Relaxed structures: CaBi2S4

In CaBi2S4, every Ca atom was replaced by Sr, Ba or Pb. Each began in the structure of CaBi2S4, and the atoms and the lattice relaxed within its symmetry.

CaBi2S4 (R-3m), relaxed in LDA (VASP):
{"group": "R-3m", "cell": {"a": 3.974, "c": 36.824}, "sites": [["Bi", "6c", 0, 0, 0.4271], ["Ca", "3a", 0, 0, 0], ["S", "6c", 0, 0, 0.1329], ["S", "6c", 0, 0, 0.2906]]}

CaBi2S4 (R-3m), relaxed in r2SCAN+rVV10+SOC (our DFT code):
{"group": "R-3m", "cell": {"a": 4.024, "c": 37.925}, "sites": [["Bi", "6c", 0, 0, 0.4261], ["Ca", "3a", 0, 0, 0], ["S", "6c", 0, 0, 0.1306], ["S", "6c", 0, 0, 0.2909]]}

SrBi2S4 (R-3m), relaxed in LDA (VASP):
{"group": "R-3m", "cell": {"a": 4.045, "c": 37.236}, "sites": [["Bi", "6c", 0, 0, 0.4295], ["S", "6c", 0, 0, 0.1339], ["S", "6c", 0, 0, 0.2866], ["Sr", "3a", 0, 0, 0]]}

SrBi2S4 (R-3m), relaxed in r2SCAN+rVV10+SOC (our DFT code):
{"group": "R-3m", "cell": {"a": 4.096, "c": 38.279}, "sites": [["Bi", "6c", 0, 0, 0.4285], ["S", "6c", 0, 0, 0.1316], ["S", "6c", 0, 0, 0.2872], ["Sr", "3a", 0, 0, 0]]}

BaBi2S4 (R-3m), relaxed in rVV10 (our DFT code):
{"group": "R-3m", "cell": {"a": 4.221, "c": 38.746}, "sites": [["Ba", "3a", 0, 0, 0], ["Bi", "6c", 0, 0, 0.4318], ["S", "6c", 0, 0, 0.1339], ["S", "6c", 0, 0, 0.2832]]}

BaBi2S4 (R-3m), relaxed in LDA (VASP):
{"group": "R-3m", "cell": {"a": 4.106, "c": 37.815}, "sites": [["Ba", "3a", 0, 0, 0], ["Bi", "6c", 0, 0, 0.4321], ["S", "6c", 0, 0, 0.1351], ["S", "6c", 0, 0, 0.2826]]}

BaBi2S4 (R-3m), relaxed in r2SCAN+rVV10+SOC (our DFT code):
{"group": "R-3m", "cell": {"a": 4.162, "c": 38.84}, "sites": [["Ba", "3a", 0, 0, 0], ["Bi", "6c", 0, 0, 0.4312], ["S", "6c", 0, 0, 0.1328], ["S", "6c", 0, 0, 0.2831]]}

PbBi2S4 (R-3m), relaxed in LDA (VASP):
{"group": "R-3m", "cell": {"a": 4.021, "c": 37.137}, "sites": [["Bi", "6c", 0, 0, 0.4295], ["Pb", "3a", 0, 0, 0], ["S", "6c", 0, 0, 0.1344], ["S", "6c", 0, 0, 0.2861]]}

PbBi2S4 (R-3m), relaxed in r2SCAN+rVV10+SOC (our DFT code):
{"group": "R-3m", "cell": {"a": 4.063, "c": 38.238}, "sites": [["Bi", "6c", 0, 0, 0.4282], ["Pb", "3a", 0, 0, 0], ["S", "6c", 0, 0, 0.1318], ["S", "6c", 0, 0, 0.287]]}

PbBi2S4 (R-3m), held on the lattice of CaBi2S4, relaxed in r2SCAN+rVV10 (our DFT code):
{"group": "R-3m", "cell": {"a": 4.021, "c": 38.022}, "sites": [["Bi", "6c", 0, 0, 0.4288], ["Pb", "3a", 0, 0, 0], ["S", "6c", 0, 0, 0.1326], ["S", "6c", 0, 0, 0.2864]]}

PbBi2S4 (R-3m), held on the lattice of CaBi2S4, relaxed in rVV10 (our DFT code):
{"group": "R-3m", "cell": {"a": 4.079, "c": 37.842}, "sites": [["Bi", "6c", 0, 0, 0.4303], ["Pb", "3a", 0, 0, 0], ["S", "6c", 0, 0, 0.1349], ["S", "6c", 0, 0, 0.2858]]}

PbBi2S4 (R-3m), held on the lattice of CaBi2S4, relaxed in LDA (VASP):
{"group": "R-3m", "cell": {"a": 3.974, "c": 36.826}, "sites": [["Bi", "6c", 0, 0, 0.4304], ["Pb", "3a", 0, 0, 0], ["S", "6c", 0, 0, 0.1361], ["S", "6c", 0, 0, 0.2856]]}

PbBi2S4 (R-3m), held on the lattice of CaBi2S4, relaxed in r2SCAN+rVV10+SOC (our DFT code):
{"group": "R-3m", "cell": {"a": 4.024, "c": 37.93}, "sites": [["Bi", "6c", 0, 0, 0.429], ["Pb", "3a", 0, 0, 0], ["S", "6c", 0, 0, 0.1333], ["S", "6c", 0, 0, 0.2865]]}
